Relaxed structures from a DFT study of one Kr atom in hydrogenated amorphous silicon carbide (SiC:H) with 42% H (modelled as Si40C44H60)

They can include metastable forms, forms that only their symmetry keeps from distorting, and reference structures, such as a clean host or a free molecule. Many lattices were held, and may come from another functional. Learned potentials proposed many of the starting structures, and made any amorphous part.

A cell of the film with one added Kr (44 C, 60 H, 1 Kr and 40 Si atoms), relaxed in r2SCAN+rVV10:
145
Lattice="11.2553 -0.079 0.1815 -0.0796 11.4437 -0.0946 0.1815 -0.0948 11.2771" pbc="T T T"
C 0.792 3.002 0.044
Si 0.369 6.788 0.009
C 1.984 5.914 0.326
C 6.595 2.839 0.407
C 1.673 0.094 0.591
H 9.558 5.565 0.559
H 1.788 8.852 0.666
H 3.31 3.592 0.75
Si 1.962 4.183 0.94
Si 7.867 1.572 0.987
H 2.672 6.493 0.952
H 4.335 10.048 0.979
C 9.353 2.791 1.054
Si 8.779 7.996 1.099
H 4.456 1.636 1.189
Si 10.997 11.262 1.179
H 6.374 3.497 1.262
C 10.654 7.705 1.474
Si 10.999 2.053 1.554
H 8.961 3.657 1.602
H 7.789 5.699 1.639
H 6.598 6.991 1.583
C 8.014 9.689 1.578
H 11.14 8.651 1.723
H 6.946 9.456 1.717
C 7.617 6.75 1.895
Si 2.36 0.736 2.241
C 4.185 1.369 2.212
H 10.721 7.122 2.396
H 5.352 10.302 2.536
C 7.366 0.898 2.746
H 4.105 4.122 2.691
H 0.739 5.205 2.742
C 0.858 1.876 2.82
C 1.672 4.634 2.762
Si 5.522 0.286 3.029
H 2.452 5.358 3.017
H 7.633 6.845 2.981
C 10.428 10.808 2.963
Si 8.485 10.868 3.004
Si 4.312 2.843 3.398
H 8.589 3.21 3.438
Kr 9.679 5.342 3.728
H 2.095 10.069 3.749
C 2.006 11.161 3.74
H 9.675 8.16 3.793
Si 7.534 2.337 3.932
Si 1.446 3.199 3.901
Si 0.361 0.518 3.99
C 5.876 3.08 4.344
H 6.106 5.853 4.345
Si 10.155 9.46 4.315
H 6.971 8.2 4.607
C 2.997 2.446 4.679
C 8.639 10.387 4.846
C 5.021 0.298 4.862
Si 3.147 0.566 5.103
H 3.307 5.397 5.107
Si 5.75 4.722 5.243
H 5.189 10.752 5.153
H 0.865 8.564 5.361
Si 7.612 9.065 5.638
Si 5.868 1.76 5.714
C 7.823 1.831 5.71
Si 0.123 3.087 5.789
H 10.258 6.639 5.846
C 11.194 9.007 5.821
C 10.981 1.075 5.915
C 3.965 4.953 5.868
Si 9.117 0.474 6.075
H 10.049 5.047 6.211
H 0.228 9.991 6.183
Si 3.268 3.26 6.31
H 4.397 8.339 6.471
C 9.982 4.042 6.627
H 6.236 10.961 6.61
Si 8.241 3.377 6.737
H 4.02 5.682 6.682
C 6.807 4.711 6.801
Si 10.199 7.719 6.848
C 6.561 9.95 6.802
C 2.57 0.236 6.92
H 2.484 8.971 6.902
C 1.539 3.046 7.089
C 8.391 8.087 7.115
C 4.796 2.334 7.158
Si 1.044 1.209 7.262
H 2.749 7.161 7.461
Si 5.228 8.995 7.514
H 10.23 4.149 7.693
Si 7.28 6.469 7.711
H 0.152 6.117 7.824
C 8.782 0.022 7.867
Si 2.62 10.081 7.858
Si 3.97 0.855 8.042
H 1.307 3.608 8.003
H 8.35 2.766 8.085
Si 5.731 3.69 8.1
Si 7.864 9.843 8.087
H 7.933 0.667 8.156
H 2.331 5.753 8.369
C 10.947 6.963 8.401
H 10.482 9.784 8.409
C 4.388 10.471 8.376
H 9.587 0.315 8.529
C 2.683 6.791 8.491
C 5.893 7.52 8.569
H 8.302 4.443 8.789
C 0.496 0.861 9.046
H 6.631 2.953 9.006
C 8.152 5.485 9.066
H 3.027 2.656 9.162
Si 1.173 7.704 9.238
H 3.692 4.288 9.342
C 4.7 4.711 9.286
Si 4.421 6.556 9.253
H 10.839 1.364 9.405
C 1.581 9.562 9.363
Si 11.252 10.459 9.487
C 3.304 1.688 9.601
H 10.163 3.069 9.561
Si 9.647 6.34 9.669
C 7.153 9.962 9.881
H 7.525 5.464 9.973
H 9.261 8.607 10.034
Si 5.351 10.6 9.976
Si 6.976 8.127 10.096
H 4.116 1.923 10.294
H 5.143 4.48 10.266
H 5.577 0.582 10.431
Si 1.702 1.372 10.483
C 8.772 7.746 10.485
H 2.606 5.808 10.609
H 4.334 6.942 10.672
H 7.26 3.357 10.918
Si 10.581 3.52 10.917
C 10.47 5.354 11.022
C 10.246 10.369 11.043
H 4.467 8.645 11.108
Si 2.428 9.866 11.059
C 4.283 9.722 11.21
H 5.834 2.389 11.274
H 6.195 7.707 11.27
H 10.386 9.306 11.253
Si 8.357 10.666 11.255

A cell of the film with one added Kr (44 C, 60 H, 1 Kr and 40 Si atoms), relaxed in r2SCAN+rVV10:
145
Lattice="11.3069 0.6532 0.2007 0.643 11.8084 0.0345 0.1989 0.0314 11.1319" pbc="T T T"
Si 8.928 5.257 0.336
C 3.971 2.865 0.397
H 11.12 6.166 0.528
H 3.037 10.396 0.491
H 3.573 1.872 0.617
C 10.308 12.175 0.552
H 1.616 6.111 0.707
Si 9.07 2.145 0.788
C 7.148 2.275 0.759
Si 5.671 5.457 0.918
H 5.392 6.925 0.911
Si 1.445 8.526 0.89
C 10.842 9.268 1.053
Si 6.545 0.58 1.223
C 10.317 6.085 1.271
H 1.53 4.387 1.474
C 7.422 5.137 1.596
H 5.531 10.243 1.642
H 5.196 0.708 1.787
Si 3.959 4.069 1.811
C 8.178 8.247 1.849
Si 10.063 7.815 2.035
Si 10.048 10.921 1.996
H 10.696 5.434 2.064
H 2.972 1.121 2.241
Si 7.482 3.365 2.266
C 2.204 4.505 2.326
C 9.265 2.831 2.504
C 8.207 11.417 2.528
H 10.069 3.559 2.611
C 2.135 8.515 2.618
H 2.103 5.507 2.743
Si 7.547 6.648 2.67
C 5.613 9.974 2.706
H 2.796 7.657 2.799
H 5.011 9.069 2.803
H 2.72 9.424 2.8
Si 7.484 9.731 3.005
H 1.888 3.788 3.093
C 3.501 1.132 3.198
H 9.312 2.108 3.315
H 0.433 6.171 3.27
Si 4.649 2.641 3.446
H 5.326 5.865 3.481
C 6.545 2.504 3.59
H 8.666 6.422 3.632
H 5.393 7.611 3.637
C 5.991 6.706 3.719
C 10.864 10.625 3.748
C 10.997 7.578 3.773
Si 0.708 8.513 3.802
Si 4.848 11.307 3.822
H 2.737 1.338 3.957
H 11.494 11.492 3.984
Si 7.081 0.744 4.053
Kr 0.357 1.254 4.29
H 8.084 4.903 4.558
H 3.764 10.61 4.587
H 3.321 5.658 4.82
C 8.018 9.646 4.91
H 0.993 4.122 5.008
C 6.134 11.935 4.986
H 9.252 1.318 5.168
C 4.521 3.233 5.212
Si 6.42 3.359 5.248
H 1.282 8.676 5.167
Si 9.626 10.675 5.213
C 8.44 0.611 5.349
C 7.486 4.854 5.484
Si 6.6 6.493 5.461
Si 10.389 7.166 5.604
Si 3.306 4.513 5.781
Si 8.275 8.028 5.834
H 1.658 2.789 5.915
C 1.549 3.878 5.923
Si 6.698 10.515 6.038
Si 4.882 1.543 6.058
H 9.474 3.331 6.136
H 2.61 0.73 6.297
H 11.459 7.902 6.324
H 5.602 9.524 6.29
H 5.485 6.567 6.438
C 6.541 2.145 6.632
Si 8.818 4.522 6.755
C 3.393 0.984 7.026
H 10.917 9.504 7.009
C 10.206 10.333 6.995
H 0.778 11.725 7.035
Si 7.768 0.846 7.101
H 3.705 5.097 7.084
C 10.175 5.812 7.071
H 11.115 2.534 7.285
Si 0.431 4.193 7.407
H 2.652 7.992 7.488
H 4.203 11.891 7.649
H 2.986 1.758 7.687
C 8.348 8.143 7.706
C 7.414 11.148 7.688
H 5.463 4.277 7.82
Si 11.046 11.656 8.015
Si 6.418 3.171 8.068
Si 8.736 9.858 8.129
C 11.107 3.167 8.176
H 7.375 7.911 8.152
H 11.505 8.421 8.235
H 6.532 6.26 8.307
C 8.061 4.004 8.382
Si 9.655 7.014 8.549
H 3.179 10.61 8.499
H 0.551 2.072 8.647
C 2.758 7.907 8.581
C 9.002 1 8.678
H 2.484 4.306 8.754
H 3.816 7.677 8.777
C 1.516 4.817 8.86
H 4.599 2.166 9.024
Si 9.455 2.914 9.05
C 5.66 1.976 9.246
C 11.214 7.893 9.157
Si 6.476 11.923 9.221
Si 7.293 5.473 9.3
Si 2.363 9.641 9.258
H 5.136 11.292 9.346
Si 1.617 6.625 9.36
C 11.867 10.787 9.428
H 1.044 4.368 9.753
H 5.012 4.903 9.86
C 9.13 9.772 9.968
C 8.619 6.535 10.124
Si 10.858 9.366 10.232
H 0.87 0.773 10.294
Si 9.181 11.639 10.308
C 5.968 4.739 10.379
H 3.594 3.289 10.675
H 6.713 8.544 10.688
Si 0.909 11.259 10.668
Si 5.915 2.884 10.819
C 9.796 3.565 10.806
C 7.369 11.571 10.791
H 10.891 3.668 10.89
Si 8.165 8.332 10.96
H 7.18 10.516 10.991
C 2.33 10.064 11.127
C 2.12 6.934 11.157
H 3.225 6.924 11.17

A cell of the film with one added Kr (44 C, 60 H, 1 Kr and 40 Si atoms), relaxed in r2SCAN+rVV10:
145
Lattice="11.3069 0.6532 0.2007 0.643 11.8084 0.0345 0.1989 0.0314 11.1319" pbc="T T T"
Si 8.931 5.254 0.346
C 3.968 2.878 0.415
H 3.041 10.421 0.442
H 11.132 6.157 0.528
C 10.315 12.185 0.543
H 3.588 1.878 0.628
H 1.608 6.138 0.681
Si 9.063 2.155 0.803
C 7.141 2.272 0.773
Si 5.694 5.441 0.939
H 5.394 6.905 0.938
Si 1.455 8.547 0.867
C 10.853 9.275 1.052
Si 6.552 0.573 1.233
C 10.331 6.083 1.273
Kr 0.929 1.852 1.53
H 1.582 4.626 1.603
C 7.439 5.126 1.615
H 5.537 10.265 1.671
H 5.209 0.695 1.809
Si 3.986 4.067 1.846
C 8.192 8.239 1.853
Si 10.08 7.819 2.034
Si 10.069 10.938 1.996
H 10.711 5.433 2.07
H 3.183 0.955 2.171
Si 7.455 3.347 2.294
C 2.316 4.726 2.402
C 9.231 2.832 2.541
C 8.223 11.415 2.534
H 9.974 3.618 2.65
C 2.15 8.577 2.595
H 2.369 5.766 2.724
Si 7.559 6.643 2.682
C 5.629 9.96 2.724
H 2.859 7.763 2.788
H 5.035 9.048 2.792
H 2.69 9.519 2.756
Si 7.502 9.724 3.008
C 3.492 1.049 3.208
H 1.96 4.13 3.246
H 9.361 2.107 3.345
H 0.47 6.218 3.266
Si 4.61 2.586 3.471
H 5.332 5.863 3.485
C 6.509 2.48 3.605
H 5.4 7.611 3.64
H 8.675 6.421 3.651
C 5.997 6.705 3.725
H 2.579 1.248 3.793
C 11.017 7.611 3.769
Si 0.732 8.553 3.794
C 10.903 10.684 3.754
Si 4.865 11.258 3.879
H 11.513 11.574 4
Si 7.091 0.737 4.067
H 8.05 4.879 4.553
H 3.811 10.543 4.664
H 3.314 5.621 4.909
C 8.044 9.637 4.907
H 0.934 4.243 4.987
C 6.16 11.908 5.012
H 9.293 1.307 5.174
C 4.492 3.18 5.23
H 1.311 8.686 5.161
Si 9.642 10.68 5.213
Si 6.389 3.34 5.26
C 8.46 0.618 5.358
C 7.459 4.837 5.484
Si 6.597 6.488 5.467
Si 10.404 7.167 5.599
H 1.465 2.739 5.702
Si 3.256 4.426 5.804
Si 8.289 8.018 5.833
C 1.471 3.828 5.852
Si 4.881 1.505 6.079
H 9.466 3.325 6.124
Si 6.726 10.493 6.053
H 2.605 0.721 6.293
H 11.486 7.882 6.324
H 5.642 9.49 6.301
H 5.481 6.57 6.444
C 6.532 2.132 6.647
Si 8.803 4.511 6.746
C 3.38 0.961 7.034
H 10.923 9.497 7.006
C 10.206 10.32 6.991
H 0.767 11.714 7.018
Si 7.774 0.842 7.108
H 3.616 4.952 7.141
C 10.162 5.801 7.061
H 11.092 2.508 7.289
Si 0.407 4.162 7.381
H 2.639 7.98 7.452
H 2.977 1.747 7.683
C 8.347 8.134 7.706
C 7.426 11.141 7.699
H 4.167 11.868 7.664
H 5.452 4.27 7.83
Si 11.041 11.643 8.008
Si 6.407 3.164 8.079
H 7.371 7.902 8.146
Si 8.74 9.847 8.135
C 11.087 3.151 8.173
H 11.483 8.412 8.233
H 6.526 6.255 8.317
C 8.052 3.998 8.38
H 3.147 10.593 8.44
Si 9.648 6.998 8.547
C 2.748 7.893 8.545
H 0.534 2.063 8.644
C 9 0.991 8.683
H 3.807 7.663 8.737
H 2.443 4.261 8.776
C 1.489 4.804 8.838
H 4.589 2.156 9.039
Si 9.44 2.906 9.053
C 11.203 7.875 9.153
Si 2.352 9.627 9.221
Si 6.477 11.914 9.23
C 5.651 1.968 9.262
Si 7.291 5.466 9.307
Si 1.611 6.615 9.334
H 5.138 11.276 9.348
C 11.85 10.749 9.408
H 0.974 4.382 9.722
H 5.012 4.908 9.884
C 9.126 9.763 9.975
H 0.821 0.725 10.095
C 8.617 6.528 10.13
Si 10.852 9.349 10.228
Si 9.18 11.634 10.311
C 5.973 4.736 10.392
Si 0.895 11.249 10.611
H 3.586 3.296 10.695
H 6.71 8.535 10.704
Si 5.912 2.885 10.832
C 9.78 3.566 10.806
C 7.369 11.564 10.801
H 10.873 3.676 10.861
Si 8.164 8.323 10.965
H 7.182 10.509 11.002
H 3.228 6.928 11.144
C 2.123 6.952 11.128
C 2.333 10.082 11.084

A cell of the film with one added Kr (44 C, 60 H, 1 Kr and 40 Si atoms), relaxed in r2SCAN+rVV10:
145
Lattice="11.3069 0.6532 0.2007 0.643 11.8084 0.0345 0.1989 0.0314 11.1319" pbc="T T T"
C 1.88 6.887 0.099
H 2.985 6.858 0.117
Si 8.932 5.261 0.34
C 3.99 2.861 0.394
H 11.111 6.181 0.53
H 3.016 10.416 0.541
C 10.301 12.189 0.545
H 3.589 1.867 0.601
Si 9.08 2.153 0.794
C 7.161 2.276 0.765
H 1.558 6.133 0.813
Si 5.676 5.451 0.93
H 5.404 6.92 0.93
Si 1.421 8.543 0.917
C 10.825 9.291 1.061
Si 6.54 0.586 1.223
C 10.312 6.101 1.277
H 1.53 4.317 1.387
C 7.434 5.125 1.597
H 5.502 10.226 1.667
H 5.19 0.716 1.789
Si 3.95 4.06 1.813
C 8.168 8.251 1.848
Si 10.051 7.835 2.034
Si 10.035 10.954 1.989
H 10.7 5.458 2.073
H 3.017 1.083 2.183
Si 7.498 3.356 2.279
C 2.163 4.439 2.269
C 9.296 2.825 2.52
C 8.196 11.421 2.525
H 10.085 3.574 2.604
C 2.109 8.54 2.643
H 2.013 5.426 2.704
Si 7.578 6.633 2.663
C 5.598 9.976 2.734
H 2.732 7.655 2.82
H 2.729 9.428 2.811
H 4.997 9.072 2.854
H 1.842 3.695 3.007
Si 7.479 9.736 3.009
C 3.444 1.128 3.188
H 9.394 2.104 3.332
H 0.457 6.267 3.256
Si 4.625 2.623 3.446
H 5.35 5.867 3.482
C 6.532 2.497 3.58
H 8.711 6.41 3.609
H 5.484 7.612 3.625
C 6.042 6.687 3.72
C 10.864 10.723 3.724
C 10.983 7.634 3.768
Si 0.661 8.592 3.795
Si 4.838 11.329 3.837
H 2.596 1.324 3.867
H 11.49 11.602 3.969
Si 7.088 0.751 4.052
H 8.155 4.822 4.522
H 3.247 5.479 4.636
H 3.752 10.678 4.619
C 8.042 9.653 4.907
H 0.917 4.186 4.981
C 6.149 11.937 4.986
H 9.291 1.324 5.154
C 4.52 3.196 5.214
Si 6.423 3.347 5.239
H 1.119 8.793 5.184
Si 9.639 10.704 5.21
C 8.458 0.639 5.349
C 7.548 4.808 5.442
Si 6.682 6.449 5.445
Kr 3.654 8.123 5.505
Si 10.424 7.18 5.61
H 1.482 2.718 5.738
Si 3.248 4.437 5.697
C 1.479 3.81 5.849
Si 8.311 8.037 5.838
Si 6.733 10.531 6.044
Si 4.892 1.53 6.068
H 9.531 3.315 6.169
H 2.615 0.746 6.281
H 11.536 7.871 6.316
H 5.68 9.539 6.359
H 5.613 6.432 6.466
C 6.545 2.151 6.635
Si 8.847 4.509 6.752
H 3.614 5.148 6.949
C 3.392 0.977 7.023
H 10.927 9.509 7.008
C 10.219 10.34 6.993
H 0.785 11.728 7.017
Si 7.79 0.868 7.104
C 10.188 5.815 7.074
H 11.142 2.512 7.324
Si 0.439 4.175 7.392
H 2.551 7.973 7.62
H 4.179 11.876 7.641
H 2.99 1.754 7.683
C 8.357 8.152 7.708
C 7.442 11.172 7.687
H 5.452 4.288 7.812
Si 11.061 11.663 8.016
Si 6.417 3.186 8.063
H 7.38 7.92 8.145
Si 8.748 9.869 8.129
C 11.117 3.165 8.199
H 6.529 6.277 8.326
H 11.532 8.4 8.257
C 8.065 4.016 8.377
H 3.213 10.571 8.536
Si 9.658 7.016 8.556
C 9.016 1.012 8.68
H 0.554 2.09 8.691
H 2.529 4.346 8.711
C 2.73 7.893 8.694
C 1.541 4.813 8.843
H 3.797 7.657 8.823
H 4.608 2.174 9.033
Si 9.458 2.922 9.057
C 5.672 1.987 9.244
C 11.212 7.891 9.181
Si 6.487 11.935 9.212
Si 7.297 5.482 9.306
Si 2.368 9.638 9.311
H 5.148 11.302 9.324
Si 1.594 6.602 9.431
C 11.877 10.797 9.438
H 1.096 4.301 9.716
H 5.02 4.904 9.867
C 9.131 9.785 9.968
C 8.622 6.541 10.129
Si 10.856 9.379 10.238
H 0.873 0.783 10.31
Si 9.18 11.653 10.305
C 5.977 4.743 10.386
H 3.615 3.292 10.674
H 6.712 8.549 10.68
Si 0.904 11.272 10.679
Si 5.932 2.889 10.822
C 9.8 3.575 10.812
C 7.367 11.58 10.788
H 10.895 3.679 10.892
Si 8.163 8.338 10.959
H 7.178 10.525 10.985
C 2.315 10.083 11.166

A cell of the film with one added Kr (44 C, 60 H, 1 Kr and 40 Si atoms), relaxed in r2SCAN+rVV10:
145
Lattice="11.3069 0.6532 0.2007 0.643 11.8084 0.0345 0.1989 0.0314 11.1319" pbc="T T T"
Si 8.979 5.223 0.367
C 4.109 2.962 0.54
H 2.98 10.459 0.499
H 11.178 6.144 0.577
C 10.239 12.099 0.594
H 1.637 6.138 0.717
H 3.685 2.005 0.815
Si 9.098 2.096 0.821
C 7.197 2.244 0.806
H 5.525 6.946 0.946
Si 1.444 8.536 0.888
Si 5.763 5.472 0.961
C 10.844 9.237 1.07
Si 6.557 0.556 1.254
C 10.362 6.058 1.304
H 1.651 4.416 1.457
C 7.495 5.102 1.647
H 5.537 10.219 1.659
H 5.214 0.706 1.833
Si 4.062 4.166 1.932
C 8.196 8.217 1.875
Si 10.028 10.883 2.032
H 10.731 5.411 2.107
Si 10.085 7.791 2.059
H 3.038 1.079 2.203
Si 7.54 3.324 2.319
C 2.274 4.584 2.338
C 9.336 2.772 2.546
H 10.133 3.512 2.628
C 2.149 8.538 2.611
C 8.202 11.384 2.566
H 2.131 5.6 2.705
Si 7.591 6.622 2.714
C 5.61 9.956 2.724
H 2.827 7.694 2.79
H 4.994 9.06 2.824
H 2.722 9.458 2.783
Si 7.482 9.701 3.033
H 1.931 3.894 3.117
C 3.464 1.123 3.21
H 0.465 6.193 3.295
H 9.43 2.05 3.359
Si 4.652 2.626 3.493
H 5.35 5.866 3.507
C 6.561 2.479 3.624
H 8.704 6.417 3.689
C 6.027 6.695 3.749
H 5.448 7.612 3.655
C 11.02 7.593 3.794
Si 0.734 8.533 3.813
C 10.891 10.649 3.771
Si 4.853 11.3 3.841
H 2.611 1.323 3.881
H 11.49 11.551 4
Si 7.103 0.719 4.079
H 8.075 4.874 4.581
H 3.788 10.59 4.615
H 3.338 5.593 4.85
C 8.032 9.617 4.929
H 0.97 4.279 4.99
C 6.162 11.91 4.993
H 9.306 1.278 5.18
H 1.32 8.678 5.176
Si 9.638 10.653 5.233
C 4.533 3.183 5.257
Si 6.426 3.329 5.285
C 8.471 0.595 5.372
C 7.485 4.828 5.512
Si 6.611 6.472 5.494
Si 10.413 7.159 5.621
H 1.481 2.754 5.67
C 1.499 3.837 5.846
Si 3.287 4.433 5.793
Si 8.293 8.002 5.857
H 2.692 0.599 6.048
Si 4.901 1.497 6.071
H 9.486 3.316 6.121
Si 6.713 10.49 6.053
H 11.496 7.876 6.342
H 5.614 9.505 6.305
H 5.49 6.549 6.465
C 6.548 2.112 6.67
Si 8.836 4.498 6.762
C 3.338 0.919 6.878
H 10.926 9.474 7.025
C 10.207 10.295 7.008
Si 7.791 0.822 7.123
H 3.641 5.007 7.113
C 10.187 5.79 7.071
H 0.777 11.686 7.066
H 11.084 2.509 7.253
H 2.819 1.73 7.388
Si 0.434 4.152 7.382
H 2.653 7.996 7.491
H 4.071 11.87 7.578
C 8.357 8.109 7.728
C 7.436 11.127 7.699
H 5.499 4.26 7.858
Si 11.037 11.613 8.036
Si 6.46 3.154 8.099
Si 8.74 9.823 8.148
C 11.104 3.131 8.152
H 7.384 7.875 8.17
H 6.572 6.231 8.326
H 11.498 8.397 8.255
C 8.1 3.982 8.397
H 3.129 10.583 8.465
H 0.561 2.024 8.591
Si 9.669 6.976 8.561
C 2.756 7.897 8.584
C 9.005 0.965 8.71
H 2.485 4.268 8.763
C 1.522 4.791 8.84
H 3.816 7.674 8.778
H 4.681 2.21 9.036
Si 9.478 2.877 9.07
C 11.215 7.849 9.167
Si 6.497 11.913 9.229
C 5.721 1.977 9.301
Si 7.337 5.451 9.322
Si 2.336 9.627 9.262
H 5.161 11.271 9.275
Si 1.625 6.601 9.353
C 11.828 10.704 9.434
H 1.023 4.35 9.724
Kr 2.614 1.321 9.933
H 5.07 4.897 9.914
C 9.115 9.731 9.992
H 0.37 0.744 10.166
C 8.656 6.501 10.152
Si 10.84 9.307 10.246
Si 9.154 11.591 10.341
C 6.033 4.742 10.424
H 6.719 8.492 10.711
H 3.713 3.405 10.847
C 9.832 3.518 10.831
C 7.343 11.538 10.821
Si 5.989 2.895 10.877
H 10.929 3.617 10.908
Si 12.083 11.844 10.863
Si 8.172 8.291 10.984
H 7.147 10.484 11.019
C 2.136 6.946 11.148
C 2.29 10.105 11.121
H 3.242 6.939 11.159

A cell of the film with one added Kr (44 C, 60 H, 1 Kr and 40 Si atoms), relaxed in r2SCAN+rVV10:
145
Lattice="11.3069 0.6532 0.2007 0.643 11.8084 0.0345 0.1989 0.0314 11.1319" pbc="T T T"
C 4.001 2.874 0.438
Si 8.954 5.273 0.385
H 3.091 10.347 0.365
H 3.607 1.878 0.65
H 1.755 6.083 0.601
H 11.165 6.177 0.578
C 10.33 12.19 0.587
Si 9.104 2.161 0.836
C 7.181 2.292 0.81
Si 1.476 8.519 0.86
Si 5.7 5.467 0.99
H 5.403 6.931 1.004
C 10.873 9.282 1.087
Si 6.564 0.601 1.272
C 10.356 6.1 1.316
H 1.564 4.391 1.444
C 7.459 5.145 1.655
H 5.576 10.272 1.679
H 5.227 0.738 1.868
Si 3.973 4.072 1.856
C 8.265 8.252 1.96
Si 10.084 10.951 2.04
H 10.729 5.44 2.106
Si 10.128 7.827 2.099
H 3.016 1.059 2.219
Si 7.514 3.369 2.328
C 2.214 4.557 2.306
C 9.311 2.831 2.566
H 2.117 5.588 2.645
C 2.166 8.545 2.594
C 8.237 11.435 2.569
H 10.098 3.58 2.662
Si 7.604 6.647 2.743
H 2.754 9.46 2.737
C 5.648 9.985 2.738
H 2.837 7.699 2.797
H 5.047 9.077 2.81
H 1.863 3.9 3.109
Si 7.523 9.746 3.057
C 3.442 1.101 3.225
H 0.517 6.223 3.34
H 9.409 2.102 3.372
Si 4.616 2.615 3.481
H 5.358 5.892 3.519
C 6.533 2.517 3.626
H 8.713 6.383 3.708
H 5.443 7.641 3.651
C 6.027 6.73 3.76
C 11.061 7.62 3.821
Si 0.765 8.569 3.82
C 10.917 10.693 3.799
H 2.592 1.296 3.903
Si 4.855 11.3 3.865
H 11.525 11.586 4.043
Si 7.097 0.767 4.094
H 8.049 4.912 4.604
H 3.809 10.571 4.649
H 3.275 5.609 4.818
H 0.915 4.244 4.983
C 8.045 9.674 4.951
C 6.148 11.951 5.013
H 9.285 1.343 5.216
C 4.493 3.209 5.241
H 1.366 8.712 5.176
Si 6.389 3.372 5.282
Si 9.645 10.705 5.256
C 8.459 0.643 5.394
C 7.454 4.868 5.531
Si 6.608 6.525 5.508
Si 10.418 7.199 5.638
H 1.462 2.751 5.707
C 1.458 3.841 5.849
Si 3.239 4.456 5.771
Si 8.306 8.051 5.862
Si 4.876 1.541 6.095
Si 6.713 10.535 6.066
H 9.461 3.355 6.155
H 2.59 0.784 6.3
H 5.623 9.533 6.279
H 11.483 7.926 6.378
H 5.489 6.628 6.483
C 6.526 2.165 6.67
Si 8.806 4.542 6.783
C 3.377 0.976 7.042
C 10.185 10.347 7.042
Si 7.759 0.871 7.141
H 3.603 5.044 7.082
C 10.164 5.828 7.094
H 10.908 9.529 7.062
H 11.075 2.515 7.304
H 1.996 8.052 7.347
H 12.048 12.388 7.251
Si 0.401 4.169 7.388
H 4.164 11.852 7.621
H 2.992 1.729 7.739
C 8.361 8.152 7.732
C 7.399 11.173 7.731
H 5.47 4.325 7.843
Si 11.009 11.68 8.047
Si 6.423 3.215 8.093
H 3.515 7.651 8.101
H 7.396 7.864 8.14
C 11.086 3.157 8.188
Si 8.713 9.868 8.184
H 6.555 6.253 8.336
C 2.486 7.918 8.326
H 11.388 8.438 8.291
C 8.069 4.03 8.421
H 3.068 10.61 8.393
H 0.543 2.067 8.649
Si 9.629 7.015 8.591
C 8.979 1.021 8.721
H 2.458 4.318 8.748
C 1.481 4.815 8.831
H 4.624 2.222 9.079
Si 9.448 2.928 9.089
C 11.146 7.894 9.215
Kr 5.339 8.796 9.177
Si 2.281 9.625 9.161
C 5.69 2.04 9.286
Si 1.555 6.626 9.304
Si 6.47 11.998 9.262
Si 7.299 5.489 9.357
C 11.809 10.797 9.45
H 5.083 11.496 9.381
H 0.999 4.37 9.72
H 5.018 4.924 9.931
C 9.1 9.787 10.034
C 8.611 6.552 10.186
H 0.881 0.767 10.284
Si 10.829 9.376 10.281
C 5.982 4.77 10.442
Si 9.169 11.659 10.355
H 3.628 3.297 10.714
Si 0.92 11.256 10.669
C 9.815 3.58 10.844
C 7.347 11.603 10.832
Si 5.948 2.916 10.871
H 10.911 3.685 10.908
H 3.27 7.007 11.013
C 2.352 10.032 11.048
H 7.154 10.546 11.021
C 2.166 6.954 11.072
Si 8.218 8.339 11.098
H 6.772 8.556 11.096
